Relaxed structures from a DFT study of benzotriazole adsorbed on bare anatase TiO2(101)

They can include metastable forms and reference structures, such as a clean host or a free molecule. Learned potentials proposed many of the starting structures, and made any amorphous part.

A slab (C6H5N3O96Ti48), relaxed in r2SCAN+rVV10 with the first 36 atoms held:
158
Lattice="11.3252 0 0 0 10.2475 0 0 0 34" pbc="T T F"
O 3.773 1.525 5
O 7.548 1.525 5
O 11.323 1.525 5
O 1.885 6.649 5
O 5.661 6.649 5
O 9.436 6.649 5
O 1.886 3.627 5.66
O 5.661 3.627 5.66
O 9.436 3.627 5.66
O 3.773 8.751 5.66
O 7.548 8.751 5.66
O 11.323 8.751 5.66
Ti 3.774 3.12 5.878
Ti 7.549 3.12 5.878
Ti 11.324 3.12 5.878
Ti 1.886 8.243 5.878
Ti 5.661 8.243 5.878
Ti 9.436 8.243 5.878
Ti 3.773 0.345 6.408
Ti 7.548 0.345 6.408
Ti 11.323 0.345 6.408
O 3.773 5.083 6.402
O 7.548 5.083 6.402
O 11.323 5.083 6.402
Ti 1.885 5.469 6.408
Ti 5.66 5.469 6.408
Ti 9.435 5.469 6.408
O 1.886 10.207 6.402
O 5.661 10.207 6.402
O 9.436 10.207 6.402
O 3.773 2.171 7.378
O 7.549 2.171 7.378
O 11.324 2.171 7.378
O 1.886 7.295 7.378
O 5.661 7.295 7.378
O 9.436 7.295 7.378
O 5.66 5.042 8.449
O 9.436 5.043 8.449
O 1.886 5.043 8.451
O 3.772 10.162 8.452
O 7.55 10.162 8.452
O 11.324 10.159 8.46
Ti 0 1.654 9.32
Ti 3.773 1.669 9.321
Ti 7.548 1.669 9.321
Ti 1.885 6.795 9.32
Ti 5.661 6.795 9.32
Ti 9.438 6.798 9.318
O 1.885 2.066 9.373
O 5.661 2.068 9.369
O 9.437 2.066 9.371
O 3.773 7.195 9.37
O 7.549 7.195 9.37
O 11.323 7.194 9.373
O 3.773 3.565 9.938
O 7.549 3.564 9.936
O 11.324 3.565 9.935
O 5.661 8.688 9.949
Ti 1.882 3.948 9.988
Ti 5.66 3.95 9.986
Ti 9.44 3.946 9.982
O 1.886 8.688 9.951
O 9.437 8.687 9.952
Ti -0.001 9.069 10.02
Ti 3.773 9.076 9.994
Ti 7.549 9.075 9.993
O 3.775 0.609 10.844
O 7.546 0.609 10.844
O 1.881 5.736 10.845
O 5.662 5.733 10.841
O 9.441 5.735 10.844
O 11.323 0.605 10.85
O 9.437 3.532 11.947
O 1.884 3.532 11.952
O 5.66 3.531 11.953
O 0.001 8.641 11.992
O 3.768 8.652 11.965
O 7.553 8.652 11.964
Ti 0.001 0.161 12.818
Ti 3.773 0.188 12.816
Ti 7.545 0.187 12.815
Ti 1.884 5.32 12.805
Ti 5.661 5.316 12.806
Ti 9.44 5.327 12.792
O 1.885 0.57 12.859
O 5.66 0.571 12.861
O 9.437 0.569 12.857
O -0.001 5.703 12.876
O 3.772 5.706 12.857
O 7.551 5.702 12.859
O 3.773 2.069 13.425
O 7.547 2.07 13.421
O 11.323 2.069 13.424
O 5.663 7.196 13.429
Ti 1.88 2.464 13.469
Ti 5.66 2.472 13.476
Ti 9.442 2.457 13.455
O 1.886 7.187 13.472
O 9.436 7.189 13.456
Ti 3.774 7.595 13.492
Ti 7.548 7.595 13.491
Ti -0.001 7.581 13.571
O 1.889 4.22 14.338
O 5.658 4.226 14.341
O 9.438 4.22 14.336
O 0 9.359 14.374
O 3.77 9.356 14.357
O 7.549 9.352 14.357
O 1.886 1.978 15.416
O 5.662 1.977 15.425
O 9.428 1.976 15.407
O 3.814 7.114 15.433
O 7.535 7.106 15.437
O 11.306 7.111 15.503
Ti 9.436 3.84 16.312
Ti 1.885 3.832 16.353
Ti 5.661 3.805 16.386
O 3.783 4.196 16.377
O 7.547 4.202 16.354
O 11.317 4.215 16.378
Ti 0.002 8.913 16.413
Ti 3.77 8.939 16.401
Ti 7.55 8.935 16.401
O 1.885 9.327 16.408
O 5.664 9.328 16.402
O 9.436 9.334 16.401
Ti 1.88 1.049 16.925
Ti 5.661 1.033 16.927
Ti 9.441 1.035 16.905
Ti 3.784 6.161 16.929
Ti 7.538 6.155 16.935
O 1.912 5.675 17.069
Ti 11.324 6.147 17.097
O 3.773 0.539 17.153
O 7.554 0.536 17.156
O 11.32 0.549 17.157
O 5.668 5.638 17.177
O 9.414 5.635 17.16
O 5.672 2.635 17.802
O 1.872 2.659 17.785
O 9.454 2.655 17.785
O 3.776 7.76 17.806
O 7.553 7.758 17.81
O 11.317 7.801 17.861
H 10.39 3.49 18.932
N 0.178 5.222 19.172
N 11.006 4.034 19.563
N 1.02 5.678 20.042
C 0.243 3.681 20.738
C 1.101 4.756 21.046
H 10.792 1.735 21.319
C 0.121 2.562 21.564
C 1.871 4.747 22.214
H 2.53 5.572 22.449
C 0.893 2.569 22.706
C 1.752 3.643 23.029
H 0.844 1.722 23.379
H 2.334 3.587 23.94

A slab (C6H5N3O96Ti48), relaxed in r2SCAN+rVV10 with the first 36 atoms held:
158
Lattice="11.3252 0 0 0 10.2475 0 0 0 34" pbc="T T F"
O 3.773 1.525 5
O 7.548 1.525 5
O 11.323 1.525 5
O 1.885 6.649 5
O 5.661 6.649 5
O 9.436 6.649 5
O 1.886 3.627 5.66
O 5.661 3.627 5.66
O 9.436 3.627 5.66
O 3.773 8.751 5.66
O 7.548 8.751 5.66
O 11.323 8.751 5.66
Ti 3.774 3.12 5.878
Ti 7.549 3.12 5.878
Ti 11.324 3.12 5.878
Ti 1.886 8.243 5.878
Ti 5.661 8.243 5.878
Ti 9.436 8.243 5.878
Ti 3.773 0.345 6.408
Ti 7.548 0.345 6.408
Ti 11.323 0.345 6.408
O 3.773 5.083 6.402
O 7.548 5.083 6.402
O 11.323 5.083 6.402
Ti 1.885 5.469 6.408
Ti 5.66 5.469 6.408
Ti 9.435 5.469 6.408
O 1.886 10.207 6.402
O 5.661 10.207 6.402
O 9.436 10.207 6.402
O 3.773 2.171 7.378
O 7.549 2.171 7.378
O 11.324 2.171 7.378
O 1.886 7.295 7.378
O 5.661 7.295 7.378
O 9.436 7.295 7.378
O 7.548 10.166 8.449
O 11.323 10.167 8.45
O 1.886 5.035 8.46
O 5.66 5.039 8.452
O 9.437 5.039 8.452
O 3.774 10.166 8.451
Ti 0 1.674 9.318
Ti 3.773 1.671 9.32
Ti 7.548 1.672 9.32
Ti 1.887 6.779 9.32
Ti 5.66 6.793 9.322
Ti 9.435 6.793 9.321
O 1.886 2.071 9.373
O 5.661 2.071 9.37
O 9.437 2.072 9.37
O 0 7.191 9.371
O 3.773 7.191 9.372
O 7.548 7.192 9.369
O 7.549 3.565 9.948
O 1.886 8.688 9.936
O 5.66 8.689 9.938
O 9.437 8.688 9.937
O -0.001 3.564 9.952
O 3.773 3.564 9.951
Ti 1.887 3.946 10.019
Ti 5.661 3.952 9.994
Ti 9.436 3.952 9.993
Ti 0.002 9.07 9.983
Ti 3.77 9.072 9.988
Ti 7.548 9.074 9.986
O 0.003 0.612 10.844
O 3.769 0.612 10.845
O 7.55 0.61 10.841
O 1.886 5.729 10.85
O 5.663 5.733 10.844
O 9.434 5.733 10.844
O 0 8.656 11.948
O 1.888 3.518 11.991
O 5.656 3.529 11.965
O 9.441 3.529 11.964
O 3.772 8.656 11.952
O 7.548 8.655 11.953
Ti 0.003 0.203 12.793
Ti 3.772 0.197 12.806
Ti 7.549 0.193 12.806
Ti 1.889 5.286 12.818
Ti 5.661 5.312 12.816
Ti 9.433 5.312 12.814
O 1.887 0.58 12.876
O 5.66 0.583 12.857
O 9.439 0.579 12.86
O 0 5.694 12.857
O 3.773 5.695 12.859
O 7.548 5.696 12.861
O 7.551 2.073 13.428
O 1.886 7.193 13.425
O 5.661 7.194 13.426
O 9.435 7.194 13.422
O -0.001 2.066 13.456
O 3.774 2.064 13.47
Ti 5.662 2.472 13.491
Ti 9.435 2.472 13.49
Ti 0.005 7.582 13.456
Ti 3.768 7.588 13.47
Ti 7.548 7.596 13.476
Ti 1.887 2.458 13.57
O 0.002 9.345 14.337
O 3.776 9.345 14.339
O 7.546 9.35 14.342
O 1.888 4.236 14.373
O 5.659 4.233 14.356
O 9.438 4.229 14.356
O 5.701 1.991 15.433
O 9.423 1.984 15.437
O 3.774 7.103 15.417
O 7.55 7.101 15.426
O 11.315 7.101 15.409
O 1.871 1.988 15.502
Ti 0 8.965 16.314
Ti 1.89 3.791 16.412
Ti 5.659 3.816 16.401
Ti 9.439 3.813 16.401
O 3.774 4.205 16.407
O 7.553 4.205 16.402
O 11.324 4.212 16.4
Ti 7.549 8.93 16.387
Ti 3.774 8.956 16.355
O 1.88 9.34 16.38
O 5.671 9.321 16.377
O 9.436 9.326 16.357
Ti 5.672 1.038 16.929
Ti 9.426 1.032 16.935
Ti 0.004 6.16 16.907
Ti 3.768 6.173 16.925
Ti 7.55 6.158 16.927
O 3.8 0.551 17.074
Ti 1.887 1.026 17.096
O 7.556 0.516 17.176
O 11.302 0.514 17.157
O 1.884 5.674 17.157
O 5.661 5.663 17.154
O 9.442 5.661 17.157
O 5.665 2.637 17.806
O 9.442 2.635 17.81
O 0.022 7.78 17.787
O 3.761 7.783 17.786
O 7.56 7.76 17.802
O 1.88 2.68 17.859
H 0.973 8.612 18.936
N 2.052 0.116 19.176
N 1.574 9.168 19.568
N 2.862 0.602 20.061
C 2.113 8.844 20.763
C 2.937 9.943 21.078
H 1.366 6.889 21.352
C 1.993 7.734 21.602
C 3.674 9.969 22.267
H 4.308 0.565 22.508
C 2.732 7.777 22.766
C 3.558 8.875 23.096
H 2.682 6.94 23.451
H 4.113 8.846 24.024

A slab (C6H5N3O96Ti48), relaxed in r2SCAN+rVV10 with the first 36 atoms held:
158
Lattice="11.3252 0 0 0 10.2475 0 0 0 34" pbc="T T F"
O 3.773 1.525 5
O 7.548 1.525 5
O 11.323 1.525 5
O 1.885 6.649 5
O 5.661 6.649 5
O 9.436 6.649 5
O 1.886 3.627 5.66
O 5.661 3.627 5.66
O 9.436 3.627 5.66
O 3.773 8.751 5.66
O 7.548 8.751 5.66
O 11.323 8.751 5.66
Ti 3.774 3.12 5.878
Ti 7.549 3.12 5.878
Ti 11.324 3.12 5.878
Ti 1.886 8.243 5.878
Ti 5.661 8.243 5.878
Ti 9.436 8.243 5.878
Ti 3.773 0.345 6.408
Ti 7.548 0.345 6.408
Ti 11.323 0.345 6.408
O 3.773 5.083 6.402
O 7.548 5.083 6.402
O 11.323 5.083 6.402
Ti 1.885 5.469 6.408
Ti 5.66 5.469 6.408
Ti 9.435 5.469 6.408
O 1.886 10.207 6.402
O 5.661 10.207 6.402
O 9.436 10.207 6.402
O 3.773 2.171 7.378
O 7.549 2.171 7.378
O 11.324 2.171 7.378
O 1.886 7.295 7.378
O 5.661 7.295 7.378
O 9.436 7.295 7.378
O 3.773 10.165 8.449
O 7.548 10.167 8.45
O 1.884 5.039 8.452
O 5.662 5.038 8.452
O 9.436 5.035 8.46
O 11.324 10.166 8.451
Ti 3.773 1.672 9.32
Ti 7.55 1.674 9.318
Ti 11.323 1.671 9.32
Ti 1.885 6.793 9.322
Ti 5.66 6.793 9.321
Ti 9.437 6.778 9.32
O 1.886 2.071 9.371
O 5.662 2.072 9.37
O 9.436 2.071 9.373
O 3.773 7.192 9.369
O 7.549 7.19 9.371
O 11.322 7.19 9.372
O 3.773 3.565 9.948
O 1.885 8.688 9.938
O 5.661 8.688 9.937
O 9.436 8.688 9.935
O 7.549 3.564 9.952
O 11.323 3.564 9.951
Ti 9.437 3.946 10.02
Ti 1.885 3.952 9.994
Ti 5.661 3.952 9.993
Ti 3.773 9.074 9.986
Ti 7.552 9.069 9.982
Ti 11.32 9.072 9.988
O 3.775 0.61 10.841
O 7.553 0.612 10.844
O 11.319 0.612 10.845
O 1.887 5.733 10.844
O 5.659 5.732 10.844
O 9.436 5.729 10.85
O 7.55 8.656 11.947
O 1.88 3.528 11.965
O 5.665 3.528 11.964
O 9.438 3.518 11.991
O 3.773 8.655 11.953
O 11.322 8.656 11.952
Ti 3.773 0.193 12.806
Ti 7.552 0.203 12.792
Ti 11.322 0.197 12.805
Ti 1.885 5.312 12.816
Ti 5.657 5.311 12.815
Ti 9.439 5.285 12.818
O 1.885 0.583 12.857
O 5.663 0.579 12.86
O 9.436 0.58 12.876
O 3.773 5.695 12.861
O 7.549 5.693 12.857
O 11.322 5.694 12.859
O 3.775 2.072 13.429
O 1.886 7.193 13.425
O 5.66 7.194 13.421
O 9.436 7.193 13.425
O 7.549 2.065 13.456
O 11.323 2.064 13.472
Ti 1.887 2.472 13.492
Ti 5.66 2.472 13.491
Ti 3.772 7.596 13.476
Ti 7.554 7.581 13.455
Ti 11.318 7.588 13.469
Ti 9.437 2.458 13.571
O 0.001 9.345 14.339
O 3.77 9.35 14.341
O 7.551 9.344 14.336
O 1.883 4.233 14.357
O 5.662 4.229 14.357
O 9.438 4.236 14.374
O 1.927 1.991 15.433
O 5.648 1.983 15.437
O 3.774 7.101 15.425
O 7.54 7.1 15.407
O 11.323 7.103 15.416
O 9.418 1.988 15.503
Ti 7.548 8.964 16.313
Ti 1.883 3.816 16.401
Ti 5.662 3.812 16.401
Ti 9.44 3.79 16.413
O 3.777 4.205 16.402
O 7.548 4.211 16.401
O 11.323 4.204 16.408
Ti 3.773 8.93 16.386
Ti 11.323 8.956 16.353
O 1.896 9.32 16.377
O 5.66 9.327 16.355
O 9.429 9.339 16.378
Ti 1.896 1.038 16.929
Ti 5.651 1.032 16.935
Ti 3.774 6.158 16.927
Ti 7.553 6.159 16.906
Ti 11.317 6.173 16.925
O 0.024 0.552 17.069
Ti 9.436 1.025 17.097
O 3.781 0.515 17.177
O 7.527 0.512 17.16
O 1.885 5.663 17.154
O 5.666 5.66 17.156
O 9.433 5.673 17.157
O 1.889 2.637 17.806
O 5.666 2.635 17.81
O 3.785 7.76 17.802
O 7.567 7.779 17.786
O 11.31 7.783 17.785
O 9.429 2.679 17.86
H 8.501 8.617 18.934
N 9.613 0.103 19.174
N 9.117 9.163 19.565
N 10.454 0.56 20.044
C 9.677 8.812 20.742
C 10.533 9.888 21.049
H 8.901 6.866 21.324
C 9.554 7.694 21.569
C 11.301 9.882 22.218
H 0.635 0.46 22.454
C 10.325 7.703 22.712
C 11.183 8.778 23.034
H 10.276 6.857 23.386
H 0.438 8.724 23.947

A slab (C6H5N3O96Ti48), relaxed in r2SCAN+rVV10 with the first 36 atoms held:
158
Lattice="11.3252 0 0 0 10.2475 0 0 0 34" pbc="T T F"
O 3.773 1.525 5
O 7.548 1.525 5
O 11.323 1.525 5
O 1.885 6.649 5
O 5.661 6.649 5
O 9.436 6.649 5
O 1.886 3.627 5.66
O 5.661 3.627 5.66
O 9.436 3.627 5.66
O 3.773 8.751 5.66
O 7.548 8.751 5.66
O 11.323 8.751 5.66
Ti 3.774 3.12 5.878
Ti 7.549 3.12 5.878
Ti 11.324 3.12 5.878
Ti 1.886 8.243 5.878
Ti 5.661 8.243 5.878
Ti 9.436 8.243 5.878
Ti 3.773 0.345 6.408
Ti 7.548 0.345 6.408
Ti 11.323 0.345 6.408
O 3.773 5.083 6.402
O 7.548 5.083 6.402
O 11.323 5.083 6.402
Ti 1.885 5.469 6.408
Ti 5.66 5.469 6.408
Ti 9.435 5.469 6.408
O 1.886 10.207 6.402
O 5.661 10.207 6.402
O 9.436 10.207 6.402
O 3.773 2.171 7.378
O 7.549 2.171 7.378
O 11.324 2.171 7.378
O 1.886 7.295 7.378
O 5.661 7.295 7.378
O 9.436 7.295 7.378
O 7.548 10.165 8.449
O 11.323 10.167 8.45
O 1.886 5.035 8.46
O 5.66 5.038 8.452
O 9.437 5.038 8.452
O 3.774 10.166 8.451
Ti 0 1.674 9.318
Ti 3.773 1.671 9.32
Ti 7.548 1.672 9.32
Ti 1.887 6.778 9.32
Ti 5.66 6.792 9.322
Ti 9.435 6.792 9.321
O 1.886 2.07 9.373
O 5.661 2.071 9.37
O 9.437 2.071 9.37
O -0.001 7.19 9.371
O 3.772 7.19 9.372
O 7.548 7.192 9.369
O 7.548 3.565 9.948
O 1.886 8.688 9.935
O 5.66 8.688 9.938
O 9.436 8.688 9.937
O -0.001 3.564 9.952
O 3.773 3.564 9.951
Ti 1.887 3.945 10.02
Ti 5.66 3.952 9.994
Ti 9.436 3.951 9.993
Ti 0.002 9.069 9.982
Ti 3.77 9.072 9.988
Ti 7.548 9.074 9.986
O 0.003 0.612 10.844
O 3.769 0.612 10.845
O 7.55 0.61 10.841
O 5.662 5.732 10.844
O 9.434 5.732 10.844
O 1.886 5.728 10.85
O 0 8.656 11.947
O 1.888 3.518 11.991
O 5.655 3.528 11.965
O 9.441 3.528 11.964
O 3.772 8.656 11.952
O 7.548 8.655 11.953
Ti 0.002 0.203 12.792
Ti 3.772 0.197 12.805
Ti 7.548 0.193 12.806
Ti 1.889 5.285 12.818
Ti 5.66 5.311 12.816
Ti 9.432 5.311 12.815
O 1.886 0.579 12.876
O 5.66 0.583 12.857
O 9.438 0.578 12.86
O -0.001 5.693 12.857
O 3.772 5.694 12.859
O 7.548 5.695 12.861
O 7.55 2.072 13.429
O 1.886 7.193 13.425
O 5.661 7.193 13.425
O 9.435 7.193 13.421
O 3.773 2.064 13.471
O 11.324 2.065 13.456
Ti 5.662 2.472 13.492
Ti 9.435 2.471 13.491
Ti 0.004 7.581 13.455
Ti 3.768 7.588 13.47
Ti 7.547 7.596 13.476
Ti 1.887 2.458 13.571
O 0.001 9.344 14.336
O 3.776 9.344 14.339
O 7.545 9.35 14.341
O 1.888 4.235 14.374
O 5.658 4.232 14.357
O 9.437 4.228 14.357
O 5.701 1.991 15.433
O 9.423 1.983 15.437
O 3.773 7.102 15.416
O 7.549 7.101 15.425
O 11.315 7.099 15.407
O 1.869 1.987 15.503
Ti 11.323 8.964 16.313
Ti 1.889 3.789 16.413
Ti 5.658 3.816 16.401
Ti 9.438 3.812 16.401
O 3.773 4.204 16.408
O 7.552 4.205 16.402
O 11.323 4.211 16.401
Ti 7.548 8.929 16.386
Ti 3.773 8.956 16.354
O 1.879 9.339 16.378
O 5.671 9.32 16.377
O 9.435 9.326 16.355
Ti 5.671 1.037 16.929
Ti 9.426 1.031 16.935
Ti 0.003 6.159 16.905
Ti 3.767 6.173 16.925
Ti 7.549 6.157 16.927
O 3.799 0.551 17.071
Ti 1.886 1.024 17.097
O 7.556 0.515 17.177
O 11.302 0.512 17.16
O 1.883 5.673 17.157
O 5.66 5.663 17.154
O 9.441 5.66 17.157
O 5.664 2.636 17.806
O 9.441 2.634 17.81
O 0.017 7.779 17.785
O 3.759 7.782 17.786
O 7.56 7.759 17.802
O 1.879 2.678 17.86
H 0.951 8.616 18.933
N 2.061 0.102 19.174
N 1.563 9.163 19.565
N 2.895 0.564 20.049
C 2.115 8.817 20.747
C 2.968 9.896 21.058
H 1.337 6.873 21.333
C 1.987 7.702 21.578
C 3.726 9.895 22.233
H 4.382 0.475 22.47
C 2.748 7.718 22.729
C 3.602 8.796 23.053
H 2.693 6.875 23.407
H 4.174 8.746 23.971

A slab (C6H5N3O96Ti48), relaxed in r2SCAN+rVV10 with the first 36 atoms held:
158
Lattice="11.3252 0 0 0 10.2475 0 0 0 34" pbc="T T F"
O 3.773 1.525 5
O 7.548 1.525 5
O 11.323 1.525 5
O 1.885 6.649 5
O 5.661 6.649 5
O 9.436 6.649 5
O 1.886 3.627 5.66
O 5.661 3.627 5.66
O 9.436 3.627 5.66
O 3.773 8.751 5.66
O 7.548 8.751 5.66
O 11.323 8.751 5.66
Ti 3.774 3.12 5.878
Ti 7.549 3.12 5.878
Ti 11.324 3.12 5.878
Ti 1.886 8.243 5.878
Ti 5.661 8.243 5.878
Ti 9.436 8.243 5.878
Ti 3.773 0.345 6.408
Ti 7.548 0.345 6.408
Ti 11.323 0.345 6.408
O 3.773 5.083 6.402
O 7.548 5.083 6.402
O 11.323 5.083 6.402
Ti 1.885 5.469 6.408
Ti 5.66 5.469 6.408
Ti 9.435 5.469 6.408
O 1.886 10.207 6.402
O 5.661 10.207 6.402
O 9.436 10.207 6.402
O 3.773 2.171 7.378
O 7.549 2.171 7.378
O 11.324 2.171 7.378
O 1.886 7.295 7.378
O 5.661 7.295 7.378
O 9.436 7.295 7.378
O 1.886 5.039 8.452
O 5.661 5.039 8.452
O 9.436 5.038 8.453
O 3.774 10.164 8.451
O 7.548 10.164 8.452
O 11.323 10.165 8.45
Ti 0 1.67 9.319
Ti 3.774 1.669 9.321
Ti 7.549 1.67 9.321
Ti 1.887 6.791 9.321
Ti 5.661 6.792 9.322
Ti 9.434 6.789 9.321
O 1.887 2.07 9.37
O 5.662 2.07 9.37
O 9.437 2.069 9.37
O 3.774 7.192 9.37
O 7.548 7.192 9.371
O 11.323 7.191 9.371
O -0.001 3.564 9.946
O 3.774 3.564 9.947
O 7.549 3.564 9.946
O 1.886 8.688 9.939
O 5.661 8.688 9.942
O 9.435 8.688 9.941
Ti 1.887 3.95 9.994
Ti 9.437 3.948 9.996
Ti 5.662 3.951 9.993
Ti 3.773 9.074 9.99
Ti 7.549 9.075 9.99
Ti 11.323 9.07 9.988
O 0 0.61 10.843
O 3.775 0.608 10.844
O 7.55 0.609 10.845
O 1.888 5.731 10.844
O 5.661 5.732 10.845
O 9.432 5.729 10.845
O 1.886 3.524 11.965
O 5.665 3.527 11.963
O 9.438 3.521 11.968
O 3.773 8.652 11.958
O 7.547 8.654 11.961
O 11.324 8.652 11.95
Ti 0.001 0.191 12.801
Ti 3.776 0.188 12.811
Ti 7.551 0.191 12.812
Ti 1.888 5.307 12.814
Ti 5.659 5.309 12.815
Ti 9.433 5.303 12.811
O 1.887 0.575 12.862
O 5.664 0.575 12.861
O 9.438 0.576 12.86
O 3.773 5.695 12.863
O 7.547 5.694 12.865
O 11.322 5.693 12.852
O 3.776 2.068 13.434
O 7.55 2.066 13.445
O 1.887 7.191 13.428
O 5.661 7.191 13.434
O 9.433 7.189 13.428
O 0.001 2.063 13.456
Ti 1.889 2.468 13.495
Ti 5.662 2.469 13.489
Ti 9.438 2.464 13.505
Ti 3.773 7.594 13.484
Ti 7.549 7.591 13.48
Ti 11.322 7.581 13.471
O 3.78 9.347 14.348
O 11.321 9.341 14.335
O 1.881 4.226 14.354
O 5.656 4.223 14.354
O 9.437 4.223 14.355
O 7.556 9.348 14.354
O 1.92 1.981 15.442
O 5.659 1.974 15.438
O 3.773 7.099 15.433
O 7.542 7.105 15.431
O 11.322 7.088 15.408
O 9.423 1.971 15.455
Ti 0.01 8.948 16.343
Ti 1.879 3.81 16.4
Ti 5.653 3.806 16.399
Ti 9.434 3.812 16.393
O 3.772 4.198 16.396
O 7.541 4.206 16.384
O 11.32 4.195 16.395
Ti 3.778 8.931 16.395
Ti 7.553 8.943 16.386
O 1.901 9.328 16.372
O 5.667 9.325 16.378
O 9.433 9.326 16.401
Ti 1.898 1.034 16.947
Ti 5.662 1.029 16.94
Ti 7.541 6.146 16.919
Ti 3.767 6.155 16.935
Ti 11.32 6.167 16.93
Ti 9.449 1.033 16.978
O 0.013 0.544 17.075
O 1.883 5.655 17.146
O 9.429 5.665 17.136
O 3.784 0.518 17.18
O 7.545 0.516 17.185
O 5.657 5.648 17.159
O 1.879 2.64 17.813
O 5.665 2.633 17.811
O 9.416 2.659 17.813
O 0.018 7.782 17.752
O 3.779 7.759 17.806
O 7.536 7.754 17.815
H 8.484 7.906 19.545
H 8.817 0.649 19.698
C 9.821 0.289 19.904
H 10.716 2.226 19.938
N 9.376 8.043 20.01
C 10.88 1.167 20.085
C 10.102 9.18 20.102
N 10.146 6.962 20.295
C 0.844 0.717 20.43
H 1.634 1.449 20.547
C 0.05 8.726 20.495
N 0.008 7.359 20.609
C 1.108 9.623 20.65
H 2.092 9.271 20.932
